Relaxed structures from a DFT study of the reaction Al(CH3)3(g) + H* → Al(CH3)2* + CH4(g) (exchange with a surface group; the two bonds swap partners) at a surface C atom at a step's edge on H-covered 4H-SiC(0001) with bilayer steps

They can include metastable forms and reference structures, such as a clean host or a free molecule. Learned potentials proposed many of the starting structures, and made any amorphous part.

A slab (AlC83H73Si80), relaxed in r2SCAN+rVV10 with the first 96 atoms held:
237
Lattice="12.2996 0 0 0 21.3035 0 0 0 25" pbc="T T F"
H 0 1.775 6
H 3.075 1.775 6
H 6.15 1.775 6
H 9.225 1.775 6
H 1.537 4.438 6
H 4.612 4.438 6
H 7.687 4.438 6
H 10.762 4.438 6
H 0 7.101 6
H 3.075 7.101 6
H 6.15 7.101 6
H 9.225 7.101 6
H 1.537 9.764 6
H 4.612 9.764 6
H 7.687 9.764 6
H 10.762 9.764 6
H 0 12.427 6
H 3.075 12.427 6
H 6.15 12.427 6
H 9.225 12.427 6
H 1.537 15.09 6
H 4.612 15.09 6
H 7.687 15.09 6
H 10.762 15.09 6
H 0 17.753 6
H 3.075 17.753 6
H 6.15 17.753 6
H 9.225 17.753 6
H 1.537 20.416 6
H 4.612 20.416 6
H 7.687 20.416 6
H 10.762 20.416 6
C 0 1.775 7.08
C 3.075 1.775 7.08
C 6.15 1.775 7.08
C 9.225 1.775 7.08
C 1.537 4.438 7.08
C 4.612 4.438 7.08
C 7.687 4.438 7.08
C 10.762 4.438 7.08
C 0 7.101 7.08
C 3.075 7.101 7.08
C 6.15 7.101 7.08
C 9.225 7.101 7.08
C 1.537 9.764 7.08
C 4.612 9.764 7.08
C 7.687 9.764 7.08
C 10.762 9.764 7.08
C 0 12.427 7.08
C 3.075 12.427 7.08
C 6.15 12.427 7.08
C 9.225 12.427 7.08
C 1.537 15.09 7.08
C 4.612 15.09 7.08
C 7.687 15.09 7.08
C 10.762 15.09 7.08
C 0 17.753 7.08
C 3.075 17.753 7.08
C 6.15 17.753 7.08
C 9.225 17.753 7.08
C 1.537 20.416 7.08
C 4.612 20.416 7.08
C 7.687 20.416 7.08
C 10.762 20.416 7.08
Si 0 0 7.707
Si 3.075 0 7.707
Si 6.15 0 7.707
Si 9.225 0 7.707
Si 1.537 2.663 7.707
Si 4.612 2.663 7.707
Si 7.687 2.663 7.707
Si 10.762 2.663 7.707
Si 0 5.326 7.707
Si 3.075 5.326 7.707
Si 6.15 5.326 7.707
Si 9.225 5.326 7.707
Si 1.537 7.989 7.707
Si 4.612 7.989 7.707
Si 7.687 7.989 7.707
Si 10.762 7.989 7.707
Si 0 10.652 7.707
Si 3.075 10.652 7.707
Si 6.15 10.652 7.707
Si 9.225 10.652 7.707
Si 1.537 13.315 7.707
Si 4.612 13.315 7.707
Si 7.687 13.315 7.707
Si 10.762 13.315 7.707
Si 0 15.978 7.707
Si 3.075 15.978 7.707
Si 6.15 15.978 7.707
Si 9.225 15.978 7.707
Si 1.537 18.641 7.707
Si 4.612 18.641 7.707
Si 7.687 18.641 7.707
Si 10.762 18.641 7.707
C 0 0.007 9.546
C 3.075 0.007 9.546
C 6.15 0.007 9.546
C 9.225 0.007 9.546
C 7.687 2.65 9.578
C 10.762 2.65 9.578
C 1.538 2.65 9.579
C 4.612 2.651 9.579
C 0 5.297 9.6
C 3.075 5.299 9.603
C 6.15 5.297 9.6
C 9.225 5.298 9.601
C 1.537 7.969 9.603
C 4.613 7.967 9.601
C 7.687 7.969 9.602
C 10.762 7.969 9.602
C -0.001 10.645 9.609
C 3.075 10.644 9.608
C 6.151 10.645 9.608
C 9.225 10.645 9.609
C 1.538 13.32 9.595
C 4.612 13.32 9.595
C 7.687 13.32 9.595
C 10.762 13.321 9.595
C 0 15.994 9.6
C 3.075 15.994 9.6
C 6.15 15.994 9.6
C 9.225 15.995 9.6
C 1.538 18.677 9.649
C 4.612 18.677 9.649
C 7.687 18.677 9.649
C 10.762 18.677 9.649
Si 0 1.757 10.172
Si 3.075 1.757 10.172
Si 6.15 1.757 10.172
Si 9.225 1.757 10.172
Si 1.537 4.401 10.231
Si 4.613 4.401 10.231
Si 7.688 4.401 10.23
Si 10.762 4.401 10.229
Si -0.001 7.065 10.231
Si 3.075 7.068 10.231
Si 6.151 7.065 10.232
Si 9.225 7.067 10.234
Si 1.535 9.747 10.24
Si 4.615 9.744 10.236
Si 7.688 9.745 10.245
Si 10.761 9.745 10.245
Si 0 12.43 10.207
Si 3.075 12.429 10.207
Si 6.149 12.429 10.209
Si 9.225 12.429 10.207
Si 1.538 15.101 10.214
Si 4.612 15.1 10.215
Si 7.687 15.101 10.215
Si 10.762 15.101 10.214
Si 0 17.772 10.245
Si 3.075 17.772 10.245
Si 6.15 17.772 10.245
Si 9.225 17.772 10.245
Si 1.538 20.497 10.258
Si 4.612 20.497 10.258
Si 7.687 20.497 10.258
Si 10.762 20.497 10.257
H 0.001 12.462 11.7
H 3.075 12.459 11.699
H 6.147 12.46 11.7
H 9.225 12.462 11.699
H 1.537 15.093 11.705
H 4.611 15.091 11.705
H 7.687 15.093 11.704
H 10.762 15.093 11.705
H 0 17.735 11.736
H 3.075 17.736 11.736
H 6.15 17.736 11.736
H 9.225 17.736 11.736
C 0 1.589 12.048
C 3.075 1.589 12.048
C 6.15 1.589 12.048
C 9.225 1.588 12.048
C 1.538 4.296 12.118
C 4.612 4.297 12.119
C 7.688 4.295 12.117
C 10.762 4.295 12.116
C 0 6.991 12.114
C 3.075 6.998 12.128
C 6.151 6.991 12.117
C 9.225 6.994 12.121
C 1.534 9.641 12.122
C 4.617 9.635 12.11
C 7.687 9.637 12.12
C 10.763 9.637 12.12
Si 1.538 0.521 12.347
Si 4.612 0.521 12.347
Si 7.687 0.52 12.347
Si 10.762 0.52 12.347
H 4.619 10.649 12.532
H 10.766 10.65 12.546
H 1.535 10.656 12.544
H 7.682 10.651 12.545
Si -0.001 3.365 12.72
Si 3.075 3.365 12.721
Si 6.15 3.365 12.72
Si 9.225 3.364 12.719
Si 1.533 6.087 12.736
Si 4.617 6.087 12.738
Si 7.688 6.086 12.734
Si 10.762 6.086 12.733
Si 3.077 8.782 12.709
Si 6.152 8.766 12.748
Si 9.225 8.772 12.753
Si 12.295 8.764 12.751
H 1.538 21.203 13.698
H 4.612 21.203 13.698
H 7.687 21.203 13.698
H 10.762 21.203 13.698
H -0.001 3.353 14.21
H 3.075 3.353 14.211
H 6.15 3.353 14.21
H 9.225 3.353 14.209
H 1.533 6.101 14.227
H 4.616 6.101 14.229
H 7.685 6.096 14.225
H 10.767 6.097 14.224
H 12.294 8.739 14.236
H 3.077 8.788 14.23
H 6.144 8.755 14.236
H 9.225 8.773 14.242
H 3.999 12.055 14.183
H 5.426 11.155 14.731
H 0.946 11.099 15.046
C 4.432 11.503 15.024
Al 3.248 10.124 15.783
H 4.593 12.251 15.812
C 1.366 10.655 15.955
H 0.696 9.853 16.273
H 4.972 8.359 16.572
H 1.307 11.438 16.722
H 3.332 7.808 16.915
C 3.981 8.688 16.894
H 4.081 9.024 17.933

A slab (AlC83H73Si80), relaxed in r2SCAN+rVV10 with the first 96 atoms held:
237
Lattice="12.2996 0 0 0 21.3035 0 0 0 25" pbc="T T F"
H 0 1.775 6
H 3.075 1.775 6
H 6.15 1.775 6
H 9.225 1.775 6
H 1.537 4.438 6
H 4.612 4.438 6
H 7.687 4.438 6
H 10.762 4.438 6
H 0 7.101 6
H 3.075 7.101 6
H 6.15 7.101 6
H 9.225 7.101 6
H 1.537 9.764 6
H 4.612 9.764 6
H 7.687 9.764 6
H 10.762 9.764 6
H 0 12.427 6
H 3.075 12.427 6
H 6.15 12.427 6
H 9.225 12.427 6
H 1.537 15.09 6
H 4.612 15.09 6
H 7.687 15.09 6
H 10.762 15.09 6
H 0 17.753 6
H 3.075 17.753 6
H 6.15 17.753 6
H 9.225 17.753 6
H 1.537 20.416 6
H 4.612 20.416 6
H 7.687 20.416 6
H 10.762 20.416 6
C 0 1.775 7.08
C 3.075 1.775 7.08
C 6.15 1.775 7.08
C 9.225 1.775 7.08
C 1.537 4.438 7.08
C 4.612 4.438 7.08
C 7.687 4.438 7.08
C 10.762 4.438 7.08
C 0 7.101 7.08
C 3.075 7.101 7.08
C 6.15 7.101 7.08
C 9.225 7.101 7.08
C 1.537 9.764 7.08
C 4.612 9.764 7.08
C 7.687 9.764 7.08
C 10.762 9.764 7.08
C 0 12.427 7.08
C 3.075 12.427 7.08
C 6.15 12.427 7.08
C 9.225 12.427 7.08
C 1.537 15.09 7.08
C 4.612 15.09 7.08
C 7.687 15.09 7.08
C 10.762 15.09 7.08
C 0 17.753 7.08
C 3.075 17.753 7.08
C 6.15 17.753 7.08
C 9.225 17.753 7.08
C 1.537 20.416 7.08
C 4.612 20.416 7.08
C 7.687 20.416 7.08
C 10.762 20.416 7.08
Si 0 0 7.707
Si 3.075 0 7.707
Si 6.15 0 7.707
Si 9.225 0 7.707
Si 1.537 2.663 7.707
Si 4.612 2.663 7.707
Si 7.687 2.663 7.707
Si 10.762 2.663 7.707
Si 0 5.326 7.707
Si 3.075 5.326 7.707
Si 6.15 5.326 7.707
Si 9.225 5.326 7.707
Si 1.537 7.989 7.707
Si 4.612 7.989 7.707
Si 7.687 7.989 7.707
Si 10.762 7.989 7.707
Si 0 10.652 7.707
Si 3.075 10.652 7.707
Si 6.15 10.652 7.707
Si 9.225 10.652 7.707
Si 1.537 13.315 7.707
Si 4.612 13.315 7.707
Si 7.687 13.315 7.707
Si 10.762 13.315 7.707
Si 0 15.978 7.707
Si 3.075 15.978 7.707
Si 6.15 15.978 7.707
Si 9.225 15.978 7.707
Si 1.537 18.641 7.707
Si 4.612 18.641 7.707
Si 7.687 18.641 7.707
Si 10.762 18.641 7.707
C 0 0.007 9.546
C 3.075 0.007 9.546
C 6.15 0.007 9.546
C 9.225 0.007 9.546
C 7.687 2.65 9.578
C 10.762 2.65 9.578
C 1.538 2.651 9.579
C 4.612 2.651 9.579
C 0 5.297 9.6
C 3.075 5.299 9.604
C 6.15 5.297 9.6
C 9.225 5.298 9.601
C 1.537 7.969 9.603
C 4.613 7.967 9.601
C 7.687 7.969 9.603
C 10.762 7.969 9.602
C -0.001 10.645 9.609
C 3.075 10.644 9.608
C 6.151 10.644 9.608
C 9.225 10.644 9.609
C 1.538 13.32 9.595
C 4.612 13.32 9.595
C 7.687 13.32 9.596
C 10.762 13.321 9.595
C 0 15.994 9.6
C 3.075 15.995 9.6
C 6.15 15.994 9.6
C 9.225 15.994 9.6
C 1.538 18.677 9.649
C 4.612 18.677 9.649
C 7.687 18.677 9.649
C 10.762 18.677 9.649
Si 0 1.757 10.172
Si 3.075 1.757 10.173
Si 6.15 1.757 10.172
Si 9.225 1.757 10.172
Si 1.537 4.401 10.231
Si 4.613 4.401 10.231
Si 7.688 4.401 10.23
Si 10.762 4.401 10.23
Si -0.001 7.065 10.231
Si 3.075 7.068 10.232
Si 6.151 7.065 10.232
Si 9.225 7.067 10.234
Si 1.535 9.746 10.24
Si 4.615 9.744 10.236
Si 7.688 9.745 10.245
Si 10.762 9.745 10.245
Si 0 12.43 10.207
Si 3.075 12.429 10.207
Si 6.149 12.429 10.209
Si 9.225 12.429 10.207
Si 1.538 15.101 10.215
Si 4.612 15.1 10.215
Si 7.687 15.1 10.215
Si 10.762 15.101 10.215
Si 0 17.772 10.245
Si 3.075 17.772 10.245
Si 6.15 17.771 10.245
Si 9.225 17.772 10.245
Si 1.538 20.497 10.258
Si 4.612 20.497 10.258
Si 7.687 20.497 10.258
Si 10.762 20.497 10.258
H 0.001 12.461 11.7
H 3.075 12.458 11.7
H 6.147 12.459 11.701
H 9.225 12.462 11.699
H 1.538 15.092 11.705
H 4.612 15.091 11.705
H 7.687 15.093 11.705
H 10.762 15.093 11.705
H 0 17.736 11.736
H 3.075 17.736 11.736
H 6.15 17.736 11.736
H 9.225 17.736 11.736
C 0 1.589 12.048
C 3.075 1.59 12.048
C 6.15 1.589 12.048
C 9.225 1.589 12.048
C 1.538 4.297 12.119
C 4.612 4.297 12.119
C 7.688 4.295 12.117
C 10.762 4.295 12.117
C 0 6.991 12.115
C 3.075 6.999 12.13
C 6.151 6.991 12.117
C 9.225 6.994 12.121
C 1.533 9.641 12.121
C 4.618 9.636 12.11
C 7.687 9.637 12.121
C 10.763 9.637 12.121
Si 1.538 0.521 12.348
Si 4.612 0.521 12.348
Si 7.687 0.521 12.347
Si 10.762 0.521 12.347
H 4.621 10.649 12.531
H 10.767 10.65 12.547
H 1.534 10.656 12.542
H 7.682 10.651 12.546
Si 0 3.365 12.72
Si 3.075 3.365 12.721
Si 6.15 3.365 12.72
Si 9.225 3.364 12.719
Si 1.533 6.088 12.736
Si 4.617 6.087 12.738
Si 7.688 6.086 12.734
Si 10.762 6.086 12.733
Si 3.078 8.784 12.711
Si 6.152 8.766 12.748
Si 9.225 8.772 12.753
Si 12.296 8.764 12.751
H 1.538 21.204 13.699
H 4.612 21.204 13.699
H 7.687 21.204 13.699
H 10.763 21.204 13.699
H 0 3.353 14.21
H 3.075 3.353 14.211
H 6.15 3.353 14.21
H 9.225 3.352 14.209
H 1.532 6.101 14.228
H 4.617 6.101 14.229
H 7.684 6.096 14.225
H 10.767 6.096 14.224
H 12.295 8.737 14.236
H 3.078 8.798 14.231
H 6.143 8.753 14.237
H 9.225 8.773 14.243
H 4.07 12.074 14.157
H 5.46 11.14 14.743
H 0.978 11.174 14.931
C 4.47 11.518 15.011
Al 3.237 10.179 15.761
H 4.635 12.268 15.796
C 1.363 10.754 15.866
H 0.669 9.977 16.19
H 4.879 8.355 16.582
H 1.3 11.564 16.603
C 3.916 8.751 16.916
H 3.221 7.911 16.991
H 4.066 9.124 17.935

A slab (AlC83H73Si80), relaxed in r2SCAN+rVV10 with the first 96 atoms held:
237
Lattice="12.2996 0 0 0 21.3035 0 0 0 25" pbc="T T F"
H 0 1.775 6
H 3.075 1.775 6
H 6.15 1.775 6
H 9.225 1.775 6
H 1.537 4.438 6
H 4.612 4.438 6
H 7.687 4.438 6
H 10.762 4.438 6
H 0 7.101 6
H 3.075 7.101 6
H 6.15 7.101 6
H 9.225 7.101 6
H 1.537 9.764 6
H 4.612 9.764 6
H 7.687 9.764 6
H 10.762 9.764 6
H 0 12.427 6
H 3.075 12.427 6
H 6.15 12.427 6
H 9.225 12.427 6
H 1.537 15.09 6
H 4.612 15.09 6
H 7.687 15.09 6
H 10.762 15.09 6
H 0 17.753 6
H 3.075 17.753 6
H 6.15 17.753 6
H 9.225 17.753 6
H 1.537 20.416 6
H 4.612 20.416 6
H 7.687 20.416 6
H 10.762 20.416 6
C 0 1.775 7.08
C 3.075 1.775 7.08
C 6.15 1.775 7.08
C 9.225 1.775 7.08
C 1.537 4.438 7.08
C 4.612 4.438 7.08
C 7.687 4.438 7.08
C 10.762 4.438 7.08
C 0 7.101 7.08
C 3.075 7.101 7.08
C 6.15 7.101 7.08
C 9.225 7.101 7.08
C 1.537 9.764 7.08
C 4.612 9.764 7.08
C 7.687 9.764 7.08
C 10.762 9.764 7.08
C 0 12.427 7.08
C 3.075 12.427 7.08
C 6.15 12.427 7.08
C 9.225 12.427 7.08
C 1.537 15.09 7.08
C 4.612 15.09 7.08
C 7.687 15.09 7.08
C 10.762 15.09 7.08
C 0 17.753 7.08
C 3.075 17.753 7.08
C 6.15 17.753 7.08
C 9.225 17.753 7.08
C 1.537 20.416 7.08
C 4.612 20.416 7.08
C 7.687 20.416 7.08
C 10.762 20.416 7.08
Si 0 0 7.707
Si 3.075 0 7.707
Si 6.15 0 7.707
Si 9.225 0 7.707
Si 1.537 2.663 7.707
Si 4.612 2.663 7.707
Si 7.687 2.663 7.707
Si 10.762 2.663 7.707
Si 0 5.326 7.707
Si 3.075 5.326 7.707
Si 6.15 5.326 7.707
Si 9.225 5.326 7.707
Si 1.537 7.989 7.707
Si 4.612 7.989 7.707
Si 7.687 7.989 7.707
Si 10.762 7.989 7.707
Si 0 10.652 7.707
Si 3.075 10.652 7.707
Si 6.15 10.652 7.707
Si 9.225 10.652 7.707
Si 1.537 13.315 7.707
Si 4.612 13.315 7.707
Si 7.687 13.315 7.707
Si 10.762 13.315 7.707
Si 0 15.978 7.707
Si 3.075 15.978 7.707
Si 6.15 15.978 7.707
Si 9.225 15.978 7.707
Si 1.537 18.641 7.707
Si 4.612 18.641 7.707
Si 7.687 18.641 7.707
Si 10.762 18.641 7.707
C 0 0.006 9.546
C 3.075 0.007 9.546
C 6.15 0.007 9.546
C 9.225 0.007 9.546
C 1.537 2.65 9.578
C 10.762 2.65 9.578
C 4.613 2.651 9.579
C 7.687 2.651 9.579
C 0 5.298 9.601
C 3.075 5.296 9.6
C 6.15 5.3 9.605
C 9.225 5.296 9.6
C 1.538 7.969 9.603
C 4.612 7.968 9.602
C 7.688 7.968 9.601
C 10.762 7.969 9.603
C 0 10.644 9.61
C 3.073 10.645 9.607
C 6.15 10.643 9.608
C 9.226 10.645 9.607
C 1.538 13.321 9.596
C 4.613 13.32 9.596
C 7.687 13.32 9.596
C 10.762 13.32 9.595
C 0 15.995 9.6
C 3.075 15.994 9.6
C 6.15 15.994 9.6
C 9.225 15.994 9.6
C 1.538 18.677 9.649
C 4.612 18.677 9.649
C 7.687 18.677 9.649
C 10.762 18.677 9.649
Si 0 1.756 10.172
Si 3.075 1.757 10.172
Si 6.15 1.757 10.173
Si 9.225 1.757 10.172
Si 1.537 4.4 10.23
Si 4.612 4.402 10.231
Si 7.688 4.402 10.231
Si 10.763 4.4 10.229
Si 0 7.067 10.234
Si 3.074 7.065 10.231
Si 6.15 7.07 10.235
Si 9.226 7.064 10.23
Si 1.537 9.745 10.246
Si 4.609 9.745 10.236
Si 7.691 9.745 10.235
Si 10.762 9.745 10.246
Si 0 12.429 10.208
Si 3.075 12.429 10.208
Si 6.15 12.428 10.208
Si 9.225 12.429 10.208
Si 1.537 15.101 10.215
Si 4.613 15.1 10.215
Si 7.687 15.1 10.215
Si 10.762 15.101 10.215
Si 0 17.772 10.245
Si 3.075 17.771 10.245
Si 6.15 17.772 10.245
Si 9.225 17.771 10.245
Si 1.538 20.497 10.258
Si 4.613 20.497 10.258
Si 7.687 20.497 10.258
Si 10.762 20.497 10.258
H 0 12.462 11.699
H 3.076 12.46 11.7
H 6.15 12.457 11.701
H 9.223 12.46 11.7
H 1.538 15.093 11.705
H 4.613 15.092 11.705
H 7.687 15.091 11.705
H 10.762 15.093 11.705
H 0 17.736 11.736
H 3.075 17.736 11.736
H 6.15 17.736 11.736
H 9.225 17.736 11.736
C 0 1.588 12.048
C 3.075 1.589 12.048
C 6.15 1.589 12.048
C 9.224 1.589 12.048
C 1.537 4.294 12.117
C 4.613 4.297 12.119
C 7.686 4.297 12.119
C 10.763 4.294 12.117
C 0 6.994 12.121
C 3.074 6.989 12.115
C 6.15 7.004 12.137
C 9.226 6.989 12.114
C 1.539 9.637 12.123
C 4.606 9.639 12.111
C 7.695 9.639 12.11
C 10.761 9.636 12.123
Si 1.538 0.52 12.347
Si 4.613 0.521 12.348
Si 7.687 0.521 12.348
Si 10.762 0.52 12.347
H 10.754 10.65 12.549
H 1.545 10.65 12.549
H 4.596 10.652 12.535
H 7.705 10.652 12.533
Si 0 3.364 12.719
Si 3.075 3.365 12.72
Si 6.15 3.365 12.721
Si 9.225 3.365 12.72
Si 1.537 6.086 12.733
Si 4.608 6.088 12.738
Si 7.692 6.088 12.738
Si 10.763 6.086 12.732
Si 3.073 8.763 12.747
Si 6.15 8.794 12.713
Si 9.226 8.762 12.746
Si 0 8.772 12.754
H 1.538 21.204 13.699
H 4.612 21.204 13.699
H 7.687 21.204 13.699
H 10.761 21.204 13.699
H 0 3.352 14.209
H 3.074 3.353 14.21
H 6.15 3.353 14.211
H 9.225 3.353 14.21
H 1.542 6.096 14.224
H 4.602 6.098 14.229
H 7.697 6.099 14.23
H 10.758 6.096 14.224
H 3.082 8.733 14.235
H 9.217 8.731 14.234
H 0 8.772 14.243
H 6.151 8.864 14.233
H 7.721 12.099 14.217
H 4.592 12.084 14.263
H 8.719 10.861 15.003
H 3.626 10.831 15.066
C 7.823 11.476 15.111
C 4.517 11.456 15.156
Al 6.182 10.507 15.599
H 8.033 12.172 15.935
H 4.318 12.147 15.987
H 7.08 8.475 16.912
H 5.319 8.517 17.001
C 6.217 9.14 16.998
H 6.28 9.608 17.988

A slab (AlC82H69Si80), relaxed in r2SCAN+rVV10 with the first 96 atoms held:
232
Lattice="12.2996 0 0 0 21.3035 0 0 0 25" pbc="T T F"
H 0 1.775 6
H 3.075 1.775 6
H 6.15 1.775 6
H 9.225 1.775 6
H 1.537 4.438 6
H 4.612 4.438 6
H 7.687 4.438 6
H 10.762 4.438 6
H 0 7.101 6
H 3.075 7.101 6
H 6.15 7.101 6
H 9.225 7.101 6
H 1.537 9.764 6
H 4.612 9.764 6
H 7.687 9.764 6
H 10.762 9.764 6
H 0 12.427 6
H 3.075 12.427 6
H 6.15 12.427 6
H 9.225 12.427 6
H 1.537 15.09 6
H 4.612 15.09 6
H 7.687 15.09 6
H 10.762 15.09 6
H 0 17.753 6
H 3.075 17.753 6
H 6.15 17.753 6
H 9.225 17.753 6
H 1.537 20.416 6
H 4.612 20.416 6
H 7.687 20.416 6
H 10.762 20.416 6
C 0 1.775 7.08
C 3.075 1.775 7.08
C 6.15 1.775 7.08
C 9.225 1.775 7.08
C 1.537 4.438 7.08
C 4.612 4.438 7.08
C 7.687 4.438 7.08
C 10.762 4.438 7.08
C 0 7.101 7.08
C 3.075 7.101 7.08
C 6.15 7.101 7.08
C 9.225 7.101 7.08
C 1.537 9.764 7.08
C 4.612 9.764 7.08
C 7.687 9.764 7.08
C 10.762 9.764 7.08
C 0 12.427 7.08
C 3.075 12.427 7.08
C 6.15 12.427 7.08
C 9.225 12.427 7.08
C 1.537 15.09 7.08
C 4.612 15.09 7.08
C 7.687 15.09 7.08
C 10.762 15.09 7.08
C 0 17.753 7.08
C 3.075 17.753 7.08
C 6.15 17.753 7.08
C 9.225 17.753 7.08
C 1.537 20.416 7.08
C 4.612 20.416 7.08
C 7.687 20.416 7.08
C 10.762 20.416 7.08
Si 0 0 7.707
Si 3.075 0 7.707
Si 6.15 0 7.707
Si 9.225 0 7.707
Si 1.537 2.663 7.707
Si 4.612 2.663 7.707
Si 7.687 2.663 7.707
Si 10.762 2.663 7.707
Si 0 5.326 7.707
Si 3.075 5.326 7.707
Si 6.15 5.326 7.707
Si 9.225 5.326 7.707
Si 1.537 7.989 7.707
Si 4.612 7.989 7.707
Si 7.687 7.989 7.707
Si 10.762 7.989 7.707
Si 0 10.652 7.707
Si 3.075 10.652 7.707
Si 6.15 10.652 7.707
Si 9.225 10.652 7.707
Si 1.537 13.315 7.707
Si 4.612 13.315 7.707
Si 7.687 13.315 7.707
Si 10.762 13.315 7.707
Si 0 15.978 7.707
Si 3.075 15.978 7.707
Si 6.15 15.978 7.707
Si 9.225 15.978 7.707
Si 1.537 18.641 7.707
Si 4.612 18.641 7.707
Si 7.687 18.641 7.707
Si 10.762 18.641 7.707
C 0.001 0.007 9.546
C 3.075 0.006 9.546
C 6.15 0.006 9.546
C 9.225 0.006 9.546
C 4.613 2.65 9.578
C 7.688 2.649 9.578
C 10.763 2.649 9.578
C 1.539 2.651 9.578
C 0.001 5.297 9.601
C 3.077 5.301 9.601
C 6.15 5.297 9.598
C 9.226 5.297 9.6
C 1.539 7.967 9.599
C 4.614 7.983 9.611
C 7.688 7.966 9.598
C 10.763 7.968 9.602
C 0.001 10.644 9.607
C 3.077 10.644 9.611
C 6.151 10.644 9.611
C 9.226 10.643 9.608
C 1.535 13.322 9.595
C 4.609 13.324 9.584
C 7.684 13.32 9.603
C 10.76 13.32 9.597
C -0.001 15.994 9.601
C 3.074 15.994 9.601
C 6.149 15.994 9.601
C 9.224 15.993 9.601
C 1.537 18.676 9.65
C 4.612 18.677 9.649
C 7.687 18.676 9.649
C 10.762 18.676 9.649
Si 0.001 1.758 10.172
Si 3.075 1.757 10.172
Si 6.15 1.757 10.172
Si 9.225 1.757 10.172
Si 1.54 4.403 10.23
Si 4.613 4.402 10.23
Si 7.687 4.401 10.229
Si 10.763 4.401 10.23
Si 0.002 7.066 10.233
Si 3.08 7.072 10.236
Si 6.148 7.067 10.23
Si 9.226 7.065 10.233
Si 1.539 9.741 10.239
Si 7.69 9.739 10.241
Si 10.764 9.743 10.245
Si -0.001 12.426 10.207
Si 3.074 12.428 10.187
Si 6.138 12.426 10.181
Si 9.225 12.424 10.209
Si 1.537 15.101 10.215
Si 4.611 15.101 10.21
Si 7.686 15.103 10.217
Si 10.762 15.1 10.215
Si 0 17.772 10.245
Si 3.075 17.773 10.245
Si 6.15 17.773 10.245
Si 9.225 17.772 10.245
Si 4.616 9.764 10.291
Si 1.538 20.498 10.258
Si 4.612 20.498 10.258
Si 7.687 20.497 10.258
Si 10.763 20.497 10.258
H 0.003 12.462 11.699
H 3.108 12.474 11.678
H 6.068 12.462 11.685
H 9.223 12.458 11.702
H 1.538 15.09 11.706
H 4.613 15.076 11.702
H 7.684 15.094 11.708
H 10.761 15.093 11.706
H 0 17.735 11.737
H 3.076 17.735 11.737
H 6.149 17.735 11.737
H 9.224 17.735 11.736
C 0.002 1.589 12.048
C 3.076 1.589 12.048
C 6.15 1.589 12.048
C 9.226 1.588 12.048
C 1.541 4.298 12.118
C 4.613 4.295 12.117
C 7.689 4.293 12.116
C 10.764 4.293 12.117
C 0.003 6.992 12.12
C 3.081 7.002 12.123
C 6.152 6.986 12.11
C 9.228 6.989 12.12
C 1.541 9.631 12.108
C 7.692 9.622 12.109
C 10.766 9.635 12.119
C 4.629 9.712 12.175
Si 1.539 0.521 12.348
Si 4.613 0.521 12.348
Si 7.688 0.521 12.347
Si 10.764 0.521 12.348
H 1.532 10.648 12.517
H 7.695 10.635 12.532
H 10.763 10.648 12.545
Si 0.003 3.366 12.719
Si 3.077 3.366 12.719
Si 6.151 3.366 12.719
Si 9.226 3.365 12.719
Si 1.543 6.093 12.735
Si 4.616 6.088 12.731
Si 7.688 6.086 12.731
Si 10.765 6.085 12.734
Si 0.006 8.769 12.747
Si 3.095 8.793 12.744
Si 6.147 8.763 12.736
Si 9.228 8.765 12.747
Al 4.732 11.322 13.377
H 1.538 21.203 13.699
H 4.613 21.203 13.698
H 7.688 21.204 13.699
H 10.764 21.202 13.698
H 7.124 12.36 13.759
H 2.178 11.936 13.892
H 0.002 3.353 14.209
H 3.077 3.352 14.209
H 6.151 3.352 14.209
H 9.225 3.351 14.209
H 1.54 6.097 14.226
H 4.623 6.097 14.222
H 7.685 6.096 14.222
H 10.765 6.093 14.225
H 6.164 8.708 14.228
H 0.011 8.777 14.237
H 3.068 8.778 14.239
H 9.222 8.774 14.238
C 3.186 12.158 14.24
H 3.312 13.245 14.182
C 6.375 11.821 14.345
H 6.882 10.97 14.809
H 6.074 12.49 15.157
H 3.233 11.907 15.306
